Relaxed structures: P213 RuSi(100) on P3221 SiO2(01-11)

3 cells of RuSi(100) on 2 of SiO2(01-11), with [010] along [2-1-10]; the film is strained by +3.7% and −3.0% in the plane and −0.3% along its normal. The learned potential PET-MAD placed the film on the substrate, for up to three pairs of terminations. DFT then relaxed up to 6 Å on each side of the interface, with the rest of the substrate held and the rest of the film rigid, and the same atoms of each slab alone.

The interface (72 O, 60 Ru and 96 Si atoms), relaxed in r2SCAN+rVV10:
228
Lattice="4.874 0 0 0 13.6808 0 0 0 56" pbc="T T F"
O 3.545 5.478 6.934
O 1.108 12.318 6.934
O 1.809 3.472 7.733
O 4.245 10.313 7.733
Si 2.731 4.816 8.048
Si 0.294 11.656 8.048
O 4.761 1.616 8.198
O 2.324 8.456 8.198
Si 1.31 2.265 8.618
Si 3.747 9.106 8.618
O 2.303 0.99 8.747
O 4.74 7.83 8.747
O 1.646 5.864 8.837
O 4.083 12.705 8.837
Si 3.807 0.562 8.903
Si 1.37 7.403 8.903
O 3.58 4.306 9.406
O 1.143 11.146 9.406
O 1.1 2.708 10.179
O 3.537 9.549 10.179
O 4.152 0.84 10.849
O 1.715 7.68 10.849
Si 3.594 4.703 10.937
Si 1.157 11.543 10.937
O 4.586 5.973 11.221
O 2.149 12.813 11.221
Si 0.173 2.236 11.371
Si 2.61 9.077 11.371
O 2.179 5.136 11.572
O 4.616 11.976 11.572
O 4.017 3.386 11.8
Si 1.16 6.329 11.791
O 1.58 10.226 11.8
Si 3.597 13.17 11.791
O 1.107 1.922 12.627
O 3.544 8.762 12.627
O 1.107 6.646 13.367
O 3.544 13.487 13.367
Si 1.132 2.183 14.222
Si 3.569 9.024 14.222
O 4.112 5.115 14.37
O 1.675 11.955 14.37
O 2.092 3.444 14.543
O 4.529 10.285 14.543
Si 0.173 6.402 14.658
Si 2.61 13.242 14.658
O 4.529 2.519 14.773
O 2.092 9.36 14.773
O 1.675 0.849 14.945
O 4.112 7.689 14.945
Si 3.569 3.78 15.093
Si 1.132 10.621 15.093
O 1.107 6.158 15.948
O 3.544 12.998 15.948
O 3.544 4.042 16.689
O 1.107 10.882 16.689
Si 1.132 6.419 17.544
Si 3.569 13.259 17.544
O 1.675 2.51 17.692
O 4.112 9.351 17.692
O 4.529 0.84 17.864
O 2.092 7.68 17.864
Si 2.61 3.797 17.979
Si 0.173 10.638 17.979
O 4.529 6.755 18.094
O 2.092 13.595 18.094
O 1.675 5.085 18.266
O 4.112 11.925 18.266
Si 1.132 1.176 18.415
Si 3.569 8.016 18.415
O 3.544 3.553 19.27
O 1.107 10.393 19.27
O 1.107 1.437 20.01
O 3.544 8.277 20.01
Si 3.594 3.82 20.875
Si 1.138 10.681 20.86
O 4.144 13.606 20.986
O 2.095 11.954 21.099
O 4.566 5.084 21.172
O 1.704 6.766 21.153
Si 0.207 1.199 21.322
Si 2.642 8.071 21.343
O 4.524 11.002 21.38
O 2.134 4.177 21.467
O 4.153 2.497 21.597
O 1.704 9.361 21.591
Si 3.564 12.275 21.686
Si 1.139 5.405 21.812
O 1.219 0.971 22.554
O 3.601 7.875 22.633
O 3.5 12.531 23.253
O 1.008 5.594 23.421
Si 1.213 1.213 24.162
Si 3.535 8.113 24.235
O 1.653 11.012 24.367
O 4.547 1.482 24.555
O 2.133 2.475 24.593
Si 2.683 12.259 24.619
O 4.09 4.09 24.676
Si 0.099 5.415 24.739
O 2.035 8.427 24.719
O 4.513 9.313 24.672
O 1.764 13.572 24.902
O 3.979 6.713 24.959
Si 1.13 9.719 25.187
Si 3.621 2.627 25.296
O 3.786 11.967 25.715
O 0.967 5.518 26.109
Ru 4.116 6.431 27.376
Ru 4.079 10.993 27.392
Ru 4.141 1.831 27.473
Si 1.916 5.49 27.509
Si 1.68 10.07 27.506
Si 1.853 0.939 27.621
Si 3.995 4.06 28.198
Si 3.969 8.699 28.224
Ru 1.73 3.194 28.406
Ru 1.764 7.739 28.426
Ru 1.685 12.316 28.438
Si 3.969 13.205 28.358
Ru 0.582 5.403 29.623
Si 3.236 6.404 29.739
Ru 0.584 9.938 29.686
Si 3.207 10.942 29.713
Ru 0.601 0.828 29.766
Si 3.206 1.853 29.759
Si 0.801 3.231 30.595
Si 0.815 7.782 30.607
Si 0.807 12.332 30.631
Ru 3.023 4.245 30.729
Ru 3.027 8.795 30.749
Ru 3.042 13.349 30.754
Ru 4.201 1.972 32.006
Ru 4.217 6.521 31.98
Ru 4.206 11.071 31.995
Si 1.568 0.965 32.107
Si 1.561 5.522 32.089
Si 1.562 10.079 32.1
Si 3.998 4.121 32.936
Si 3.998 8.681 32.936
Si 3.998 13.242 32.936
Ru 1.774 3.118 33.066
Ru 1.774 7.678 33.066
Ru 1.774 12.238 33.066
Ru 0.574 0.836 34.331
Ru 0.574 5.397 34.331
Ru 0.574 9.957 34.331
Si 3.229 1.844 34.457
Si 3.229 6.404 34.457
Si 3.229 10.964 34.457
Si 0.789 3.23 35.282
Si 0.789 7.79 35.282
Si 0.789 12.351 35.282
Ru 3.011 4.24 35.408
Ru 3.011 8.8 35.408
Ru 3.011 13.361 35.408
Ru 4.211 1.953 36.675
Ru 4.211 6.514 36.675
Ru 4.211 11.074 36.675
Si 1.558 0.952 36.801
Si 1.558 5.513 36.801
Si 1.558 10.073 36.801
Si 3.998 4.121 37.625
Si 3.998 8.681 37.625
Si 3.998 13.242 37.625
Ru 1.774 3.118 37.754
Ru 1.774 7.678 37.754
Ru 1.774 12.238 37.754
Ru 0.574 0.836 39.02
Ru 0.574 5.397 39.02
Ru 0.574 9.957 39.02
Si 3.229 1.844 39.146
Si 3.229 6.404 39.146
Si 3.229 10.964 39.146
Si 0.789 3.23 39.971
Si 0.789 7.79 39.971
Si 0.789 12.351 39.971
Ru 3.011 4.24 40.097
Ru 3.011 8.8 40.097
Ru 3.011 13.361 40.097
Ru 4.211 1.953 41.364
Ru 4.211 6.514 41.364
Ru 4.211 11.074 41.364
Si 1.558 0.952 41.49
Si 1.558 5.513 41.49
Si 1.558 10.073 41.49
Si 3.998 4.121 42.314
Si 3.998 8.681 42.314
Si 3.998 13.242 42.314
Ru 1.774 3.118 42.443
Ru 1.774 7.678 42.443
Ru 1.774 12.238 42.443
Ru 0.574 0.836 43.709
Ru 0.574 5.397 43.709
Ru 0.574 9.957 43.709
Si 3.229 1.844 43.834
Si 3.229 6.404 43.834
Si 3.229 10.964 43.834
Si 0.783 3.234 44.651
Si 0.783 7.794 44.651
Si 0.783 12.354 44.651
Ru 3.027 4.239 44.779
Ru 3.027 8.799 44.779
Ru 3.027 13.359 44.779
Ru 4.189 1.943 46.047
Ru 4.189 6.504 46.047
Ru 4.189 11.064 46.047
Si 1.536 0.944 46.142
Si 1.536 5.504 46.142
Si 1.536 10.064 46.142
Ru 1.717 3.123 47.029
Si 4.018 4.11 47.033
Ru 1.717 7.683 47.029
Si 4.018 8.67 47.033
Ru 1.717 12.244 47.029
Si 4.018 13.23 47.033
Ru 0.638 0.929 48.382
Ru 0.638 5.489 48.382
Ru 0.638 10.049 48.382
Si 3.196 1.745 48.451
Si 3.196 6.305 48.451
Si 3.196 10.866 48.451
Si 0.618 3.251 49.219
Si 0.618 7.811 49.219
Si 0.618 12.372 49.219
Ru 3.098 4.015 49.253
Ru 3.098 8.575 49.253
Ru 3.098 13.135 49.253

The strained slab of P213 RuSi(100) alone (60 Ru and 60 Si atoms), relaxed in r2SCAN+rVV10:
120
Lattice="4.874 0 0 0 13.6808 0 0 0 35.84" pbc="T T F"
Ru 4.42 1.707 7.016
Ru 4.422 6.268 7.016
Ru 4.423 10.828 7.016
Si 1.955 0.989 7.051
Si 1.957 5.549 7.052
Si 1.959 10.109 7.051
Si 4.468 3.982 7.786
Si 4.468 8.543 7.786
Si 4.47 13.102 7.786
Ru 2.129 3.198 7.914
Ru 2.129 7.758 7.914
Ru 2.131 12.319 7.914
Ru 0.984 0.818 9.255
Si 3.568 1.781 9.258
Ru 0.984 5.379 9.255
Si 3.568 6.341 9.257
Ru 0.984 9.939 9.254
Si 3.569 10.902 9.257
Si 1.189 3.204 10.142
Si 1.189 7.764 10.142
Si 1.19 12.324 10.142
Ru 3.407 4.201 10.267
Ru 3.407 8.761 10.267
Ru 3.407 13.322 10.267
Ru 4.581 1.938 11.527
Ru 4.581 6.498 11.527
Ru 4.581 11.058 11.527
Si 1.946 0.939 11.641
Si 1.946 5.499 11.641
Si 1.946 10.059 11.641
Si 4.378 4.099 12.47
Si 4.378 8.66 12.47
Si 4.378 13.22 12.47
Ru 2.154 3.096 12.599
Ru 2.154 7.656 12.599
Ru 2.154 12.216 12.599
Ru 0.954 0.814 13.865
Ru 0.954 5.375 13.865
Ru 0.954 9.935 13.865
Si 3.609 1.822 13.99
Si 3.609 6.382 13.99
Si 3.609 10.942 13.99
Si 1.169 3.208 14.815
Si 1.169 7.769 14.815
Si 1.169 12.329 14.815
Ru 3.391 4.218 14.942
Ru 3.391 8.778 14.942
Ru 3.391 13.339 14.942
Ru 4.591 1.931 16.209
Ru 4.591 6.492 16.209
Ru 4.591 11.052 16.209
Si 1.938 0.931 16.335
Si 1.938 5.491 16.335
Si 1.938 10.051 16.335
Si 4.378 4.099 17.159
Si 4.378 8.66 17.159
Si 4.378 13.22 17.159
Ru 2.154 3.096 17.288
Ru 2.154 7.656 17.288
Ru 2.154 12.216 17.288
Ru 0.954 0.814 18.554
Ru 0.954 5.375 18.554
Ru 0.954 9.935 18.554
Si 3.609 1.822 18.679
Si 3.609 6.382 18.679
Si 3.609 10.942 18.679
Si 1.169 3.208 19.504
Si 1.169 7.769 19.504
Si 1.169 12.329 19.504
Ru 3.391 4.218 19.631
Ru 3.391 8.778 19.631
Ru 3.391 13.339 19.631
Ru 4.591 1.931 20.898
Ru 4.591 6.492 20.898
Ru 4.591 11.052 20.898
Si 1.938 0.931 21.024
Si 1.938 5.491 21.024
Si 1.938 10.051 21.024
Si 4.378 4.099 21.848
Si 4.378 8.66 21.848
Si 4.378 13.22 21.848
Ru 2.154 3.096 21.977
Ru 2.154 7.656 21.977
Ru 2.154 12.216 21.977
Ru 0.954 0.814 23.243
Ru 0.954 5.375 23.243
Ru 0.954 9.935 23.243
Si 3.609 1.822 23.368
Si 3.609 6.382 23.368
Si 3.609 10.942 23.368
Si 1.163 3.212 24.185
Si 1.163 7.772 24.185
Si 1.163 12.333 24.185
Ru 3.406 4.217 24.313
Ru 3.406 8.777 24.313
Ru 3.406 13.337 24.313
Ru 4.569 1.921 25.581
Ru 4.569 6.482 25.581
Ru 4.569 11.042 25.581
Si 1.915 0.922 25.675
Si 1.915 5.482 25.675
Si 1.915 10.043 25.675
Ru 2.097 3.101 26.563
Si 4.398 4.088 26.566
Ru 2.097 7.661 26.563
Si 4.398 8.648 26.566
Ru 2.097 12.222 26.563
Si 4.398 13.208 26.566
Ru 1.018 0.907 27.915
Ru 1.018 5.467 27.915
Ru 1.018 10.027 27.915
Si 3.576 1.723 27.985
Si 3.576 6.284 27.985
Si 3.576 10.844 27.985
Si 0.998 3.229 28.753
Ru 3.478 3.993 28.787
Si 0.998 7.789 28.753
Ru 3.478 8.553 28.787
Si 0.998 12.35 28.753
Ru 3.478 13.113 28.787
